Relaxed point defects in In3AlP4 (P-43m)

Each is one defect in a periodic cell, named by the atoms that it adds and removes. Nearby atoms may have rearranged, and its site needn't be the most stable one. Unless it was free, the lattice is the bulk crystal's, which may come from another functional.

Ni in place of one In atom (Al6In17NiP24, charge -1, atomic moments summing to 1.6 μB), relaxed in r2SCAN:
48
Lattice="-5.7932 -5.7932 5.7932 -5.7932 5.7932 5.7932 -5.7932 0 -11.5864" pbc="T T T"
In -8.609 0.06 -8.664
P -7.01 1.545 -7.336
P -10.181 -1.353 -7.191
In -8.756 -2.925 -5.768
Al -5.831 0.059 -5.843
In -8.614 2.864 -5.849
Al -11.583 -0.054 -5.734
P -7.214 -1.357 -4.438
P -10.179 1.395 -4.427
P -4.422 1.391 -4.416
P -10.355 -4.332 -4.344
P -12.794 -1.538 -4.253
Ni -11.44 -2.897 -2.895
In -5.828 -2.876 -2.91
In -14.402 -0.072 -2.919
In -8.761 -0.047 -2.868
In -2.903 0.01 -2.901
In -11.588 2.894 -2.904
In -5.806 2.901 -2.885
P -10.372 -1.45 -1.452
P -15.972 -1.391 -1.382
P -4.414 -1.384 -1.383
P -12.985 1.393 -1.368
P -7.201 1.369 -1.386
P -10.217 4.421 -1.377
In -8.76 -2.859 -0.051
Al -17.353 0.009 -0.004
Al -11.591 -0.004 -0.002
Al -5.801 0.005 0.005
In -8.704 2.895 0.003
P -12.989 -1.365 1.399
P -7.187 -1.398 1.37
P -10.213 1.387 1.403
P -4.391 1.374 1.378
P -7.177 4.401 1.391
In -5.771 -2.898 2.891
In -14.556 0.042 2.858
In -8.694 -0.017 2.905
In -5.771 2.878 2.91
P -7.175 -4.406 4.406
P -10.191 -1.401 4.444
P -7.166 1.35 4.429
P -13.003 1.389 4.405
Al -11.592 0.008 5.792
In -8.689 2.881 5.791
In -8.612 -2.871 5.864
P -10.178 1.354 7.187
P -7.175 4.414 7.159

Ni in place of one In atom (Al6In17NiP24, charge +1, atomic moments summing to 1.4 μB), loosely relaxed in r2SCAN:
48
Lattice="-5.7932 -5.7932 5.7932 -5.7932 5.7932 5.7932 -5.7932 0 -11.5864" pbc="T T T"
In -8.596 0.052 -8.711
P -6.96 1.537 -7.315
Al -11.596 -5.761 -5.776
In -8.763 -2.885 -5.771
Al -11.53 -0.013 -5.78
Al -5.774 0.03 -5.808
In -8.608 2.909 -5.822
P -7.198 -1.365 -4.442
P -10.166 1.403 -4.433
P -4.432 1.399 -4.386
P -10.414 -4.25 -4.262
P -12.724 -1.519 -4.264
Ni -11.586 -2.895 -2.897
In -14.412 -0.051 -2.891
In -8.755 -0.055 -2.906
In -2.894 0.005 -2.895
In -11.581 2.9 -2.899
In -5.819 2.898 -2.851
P -10.452 -1.525 -1.53
P -15.97 -1.362 -1.352
P -4.416 -1.387 -1.393
P -7.224 1.339 -1.38
P -13 1.407 -1.363
P -10.209 4.4 -1.361
In -8.763 -2.911 -0.049
Al -11.644 -0.014 -0.013
Al -5.794 -0.003 -0.002
In -8.683 2.883 0.022
P -7.207 -1.399 1.34
P -12.998 -1.346 1.431
P -10.212 1.343 1.362
P -4.396 1.391 1.392
P -7.167 4.403 1.399
In -5.761 -2.895 2.85
In -8.689 -0.02 2.896
In -14.57 0.052 2.918
In -11.595 2.893 2.865
In -5.777 2.895 2.928
P -7.147 -4.393 4.389
P -4.38 -1.346 4.366
P -7.163 1.343 4.429
P -12.978 1.391 4.402
P -10.174 -1.395 4.453
In -8.615 -2.909 5.838
Al -11.586 -0.003 5.801
In -8.692 2.882 5.77
P -10.154 1.341 7.172
P -7.164 4.401 7.155

Ni in place of one In atom (Al6In17NiP24, charge +3), loosely relaxed in r2SCAN:
48
Lattice="-5.7932 -5.7932 5.7932 -5.7932 5.7932 5.7932 -5.7932 0 -11.5864" pbc="T T T"
In -8.529 0.19 -8.733
P -6.972 1.681 -7.277
P -10.285 4.369 -7.063
In -8.63 -2.798 -5.861
Al -11.379 -0.049 -5.832
Al -5.8 0.111 -5.796
In -8.637 2.906 -5.753
P -10.77 -3.835 -4.713
P -12.165 -2.177 -4.652
P -7.182 -1.325 -4.428
P -10.155 1.356 -4.39
P -4.456 1.418 -4.377
In -2.963 -0.044 -2.951
In -11.585 2.909 -2.968
In -5.782 -2.873 -2.916
In -8.773 -0.112 -2.849
In -5.819 2.875 -2.808
Ni -11.351 -2.946 -2.735
P -10.483 -1.531 -1.365
P -4.417 -1.389 -1.372
P -7.249 1.322 -1.367
P -12.935 1.377 -1.382
P -10.297 4.404 -1.346
Al -0.177 0.027 -0.082
Al -5.8 0.001 -0.001
In -8.721 2.86 0.016
In -8.746 -2.89 0.054
Al -11.635 -0.009 0.086
P -1.399 -1.354 1.376
P -7.222 -1.337 1.363
P -10.22 1.36 1.408
P -4.427 1.394 1.399
P -7.207 4.368 1.392
P -13.014 -1.354 1.464
In -5.805 -2.841 2.824
In -8.699 -0.001 2.945
In -5.846 2.855 2.925
In -14.31 -0.166 3.227
P -7.231 -4.408 4.248
P -4.286 -1.318 4.255
P -10.188 -1.388 4.477
P -7.147 1.293 4.506
P -12.932 1.462 4.49
In -8.684 -2.991 5.776
Al -11.6 -0.035 5.843
In -8.67 2.897 5.78
P -10.192 1.382 7.155
In -8.996 0.227 8.994

Ni in place of one In atom (Al6In17NiP24, charge -3), loosely relaxed in r2SCAN:
48
Lattice="-5.7932 -5.7932 5.7932 -5.7932 5.7932 5.7932 -5.7932 0 -11.5864" pbc="T T T"
P -7.161 -1.378 -10.185
In -8.585 0.063 -8.581
P -6.938 1.561 -7.363
P -10.175 -1.38 -7.152
Al -5.855 0.055 -5.854
In -8.577 2.797 -5.871
Al -11.506 -5.739 -5.711
In -8.78 -2.996 -5.698
Al -11.606 -0.087 -5.692
P -7.204 -1.372 -4.431
P -10.174 1.375 -4.415
P -4.408 1.377 -4.415
P -10.419 -4.232 -4.205
P -12.737 -1.58 -4.211
Ni -11.575 -2.896 -2.891
In -5.823 -2.898 -2.924
In -14.363 -0.101 -2.947
In -2.887 0.016 -2.888
In -11.576 2.866 -2.886
In -8.788 -0.102 -2.83
P -10.414 -1.577 -1.563
P -4.412 -1.393 -1.378
P -12.976 1.373 -1.357
P -7.18 1.359 -1.387
P -10.199 4.415 -1.38
P -15.946 -1.37 -1.342
In -8.782 -2.833 -0.091
Al -11.546 -0.088 -0.077
Al -5.778 0.017 0.029
In -8.687 2.893 -0.005
P -12.976 -1.383 1.38
P -7.178 -1.399 1.373
P -10.204 1.356 1.368
P -4.362 1.381 1.409
P -7.155 4.398 1.401
In -14.567 0.062 2.807
In -11.59 -2.892 2.895
In -5.766 -2.891 2.917
In -8.678 0 2.906
In -5.74 2.895 2.945
P -7.155 -4.417 4.432
P -10.181 -1.397 4.44
P -12.994 1.379 4.403
P -7.153 1.356 4.447
Al -11.582 0.015 5.787
In -8.672 2.895 5.817
In -8.575 -2.832 5.898
P -10.179 1.36 7.197

Ni in place of one In atom (Al6In17NiP24, charge -2, atomic moments summing to 0.9 μB), relaxed in r2SCAN:
48
Lattice="-5.7932 -5.7932 5.7932 -5.7932 5.7932 5.7932 -5.7932 0 -11.5864" pbc="T T T"
In -8.584 0.062 -8.635
P -6.976 1.517 -7.307
P -10.186 -1.353 -7.19
In -8.585 2.842 -5.854
Al -11.604 -0.028 -5.758
Al -5.864 0.034 -5.819
In -8.793 -2.951 -5.74
P -7.233 -1.379 -4.413
P -10.186 1.4 -4.435
P -4.43 1.387 -4.413
P -10.398 -4.276 -4.282
P -12.755 -1.5 -4.286
Ni -11.586 -2.895 -2.902
In -5.84 -2.89 -2.907
In -14.369 -0.068 -2.946
In -8.806 -0.07 -2.855
In -2.894 0.027 -2.901
In -11.584 2.893 -2.899
In -5.812 2.909 -2.892
P -10.42 -1.503 -1.512
P -15.939 -1.379 -1.384
P -4.413 -1.378 -1.391
P -12.986 1.401 -1.365
P -7.2 1.363 -1.393
P -10.218 4.426 -1.371
In -8.801 -2.842 -0.081
Al -17.305 0.035 0.024
Al -11.571 -0.028 -0.04
Al -5.788 0.019 0.008
In -8.697 2.898 -0.008
P -12.985 -1.356 1.391
P -7.192 -1.393 1.354
P -10.212 1.387 1.388
P -4.357 1.386 1.378
P -7.171 4.411 1.385
In -14.584 0.06 2.834
In -5.771 -2.884 2.886
In -8.689 -0.004 2.894
In -5.742 2.903 2.9
P -7.153 -4.407 4.41
P -10.189 -1.391 4.436
P -13.018 1.385 4.407
P -7.166 1.388 4.399
Al -11.592 0.021 5.783
In -8.68 2.9 5.793
In -8.575 -2.84 5.863
P -10.177 1.365 7.181
P -7.159 4.426 7.16

Ni in place of one In atom (Al6In17NiP24, atomic moments summing to 2.1 μB), loosely relaxed in r2SCAN:
48
Lattice="-5.7932 -5.7932 5.7932 -5.7932 5.7932 5.7932 -5.7932 0 -11.5864" pbc="T T T"
In -8.627 0.047 -8.689
P -7.027 1.542 -7.328
P -10.18 -1.359 -7.195
In -8.734 -2.903 -5.768
Al -11.567 -0.047 -5.75
Al -5.795 0.056 -5.839
In -8.636 2.891 -5.824
Al -11.582 -5.734 -5.746
P -7.183 -1.357 -4.449
P -10.184 1.387 -4.426
P -4.424 1.401 -4.405
P -10.349 -4.246 -4.256
P -12.807 -1.534 -4.26
Ni -11.584 -2.892 -2.895
In -14.43 -0.053 -2.897
In -8.738 -0.052 -2.898
In -2.896 0.014 -2.897
In -11.582 2.898 -2.899
In -5.816 2.897 -2.873
P -10.362 -1.533 -1.533
P -4.405 -1.39 -1.394
P -7.206 1.349 -1.383
P -12.983 1.388 -1.371
P -10.209 4.417 -1.376
P -15.986 -1.354 -1.341
In -8.738 -2.892 -0.049
Al -11.599 -0.044 -0.043
Al -5.788 -0.001 -0.001
In -8.692 2.89 0.003
P -12.987 -1.359 1.399
P -7.189 -1.396 1.354
P -10.202 1.344 1.359
P -4.405 1.389 1.395
P -7.176 4.4 1.399
In -5.768 -2.897 2.872
In -14.539 0.048 2.893
In -8.689 -0.023 2.899
In -11.59 2.897 2.858
In -5.782 2.898 2.937
P -7.161 -4.393 4.404
P -10.192 -1.397 4.445
P -7.169 1.344 4.436
P -12.969 1.39 4.399
In -8.637 -2.892 5.842
Al -11.591 -0.001 5.799
In -8.684 2.888 5.787
P -10.169 1.349 7.178
P -7.166 4.413 7.168

Ni in place of one In atom (Al6In17NiP24, charge +2, atomic moments summing to 0.7 μB), loosely relaxed in r2SCAN:
48
Lattice="-5.7932 -5.7932 5.7932 -5.7932 5.7932 5.7932 -5.7932 0 -11.5864" pbc="T T T"
In -8.586 0.094 -8.728
P -6.971 1.616 -7.293
P -10.139 -1.336 -7.229
In -8.712 -2.876 -5.807
Al -11.509 -0.038 -5.781
Al -5.752 0.066 -5.799
In -8.652 2.92 -5.772
P -7.176 -1.359 -4.452
P -10.182 1.378 -4.401
P -4.429 1.42 -4.371
P -12.944 4.424 -4.416
P -10.411 -4.187 -4.285
P -12.713 -1.591 -4.265
Ni -11.567 -2.9 -2.888
In -14.415 -0.081 -2.874
In -8.736 -0.077 -2.905
In -2.889 0.002 -2.897
In -11.579 2.909 -2.889
In -5.832 2.905 -2.84
P -10.461 -1.578 -1.502
P -4.399 -1.384 -1.385
P -7.228 1.33 -1.376
P -12.976 1.38 -1.373
P -10.217 4.429 -1.365
P -15.986 -1.361 -1.33
In -8.714 -2.913 -0.004
Al -11.648 -0.03 0.012
Al -5.786 -0.004 -0.001
In -8.681 2.892 0.014
P -7.185 -1.385 1.36
P -10.202 1.343 1.354
P -4.407 1.402 1.392
P -7.165 4.405 1.397
P -13.022 -1.334 1.452
In -5.737 -2.893 2.847
In -8.681 -0.01 2.904
In -14.566 0.095 2.945
In -11.566 2.9 2.866
In -5.791 2.895 2.936
P -7.143 -4.377 4.378
P -10.179 -1.386 4.448
P -12.957 1.41 4.412
P -7.155 1.334 4.456
Al -5.821 -5.737 5.803
In -8.649 -2.921 5.806
Al -11.577 0 5.807
In -8.679 2.889 5.786
P -10.13 1.328 7.181

One In vacancy (Al8In23P32, net moment 2.9 μB), relaxed in r2SCAN:
63
Lattice="11.5864 0 0 0 11.5864 0 11.5864 11.5864 11.5864" pbc="T T T"
Al 5.794 0.008 0.008
Al 11.569 0.014 0.014
In 2.847 2.893 0.041
In 8.739 2.9 0.041
Al 0.017 5.78 0.014
Al 5.793 5.785 0.008
In 2.901 8.696 0.003
In 8.685 8.684 0.003
P 7.186 1.386 1.386
P 12.882 1.423 1.423
P 4.4 4.408 1.386
P 10.291 4.37 1.423
P 1.388 7.183 1.38
P 7.188 7.157 1.391
P 4.398 10.223 1.391
P 10.199 10.196 1.38
In 5.793 2.897 2.897
In 8.739 5.752 2.893
In 14.433 5.752 2.9
In 5.793 8.69 2.897
In 11.586 8.69 2.897
In 8.739 11.628 2.9
In 14.433 11.628 2.893
P 7.186 4.408 4.408
P 12.882 4.37 4.37
P 10.199 7.183 4.414
P 15.985 7.157 4.402
P 7.188 10.223 4.402
P 12.974 10.196 4.414
P 10.291 13.009 4.37
P 15.987 12.972 4.408
Al 5.794 5.785 5.785
Al 11.569 5.78 5.78
In 8.685 8.696 5.79
In 14.487 8.684 5.79
Al 5.793 11.595 5.785
Al 11.604 11.6 5.78
In 8.739 14.48 5.752
In 14.433 14.486 5.752
P 12.967 7.167 7.167
P 18.758 7.174 7.174
P 10.206 10.213 7.167
P 16.001 10.205 7.174
P 7.188 12.977 7.157
P 12.974 12.966 7.183
P 10.199 16 7.183
P 15.985 15.989 7.157
In 11.586 8.69 8.69
In 17.38 8.69 8.69
In 8.685 11.589 8.684
In 14.487 11.589 8.696
In 11.586 14.483 8.69
In 17.38 14.483 8.69
In 14.487 17.377 8.684
In 20.272 17.377 8.696
P 12.967 10.213 10.213
P 18.758 10.205 10.205
P 10.199 12.966 10.196
P 15.985 12.977 10.223
P 12.974 16 10.196
P 18.775 15.989 10.223
P 16.001 18.761 10.205
P 21.792 18.753 10.213
